Relaxed crystal structures

SrAl2H2 (P-3m1), relaxed in PBEsol:
{"group": "P-3m1", "cell": {"a": 4.503, "c": 4.548}, "sites": [["Sr", "1a", 0, 0, 0], ["Al", "2d", "1/3", "2/3", 0.4638], ["H", "2d", "1/3", "2/3", 0.0837]]}

BaGaH (R-3m), relaxed in r2SCAN:
{"group": "R-3m", "cell": {"a": 4.372, "c": 26.661}, "sites": [["Ba", "6c", 0, 0, 0.0976], ["Ga", "6c", 0, 0, 0.333], ["H", "6c", 0, 0, 0.1998]]}

SrGaH (R-3m), relaxed in r2SCAN:
{"group": "R-3m", "cell": {"a": 4.232, "c": 24.862}, "sites": [["Sr", "6c", 0, 0, 0.0984], ["Ga", "6c", 0, 0, 0.3355], ["H", "6c", 0, 0, 0.1989]]}

BaAl2H2 (P-3m1), relaxed in r2SCAN:
{"group": "P-3m1", "cell": {"a": 4.638, "c": 5.024}, "sites": [["Ba", "1a", 0, 0, 0], ["Al", "2d", "1/3", "2/3", 0.4617], ["H", "2d", "1/3", "2/3", 0.1245]]}
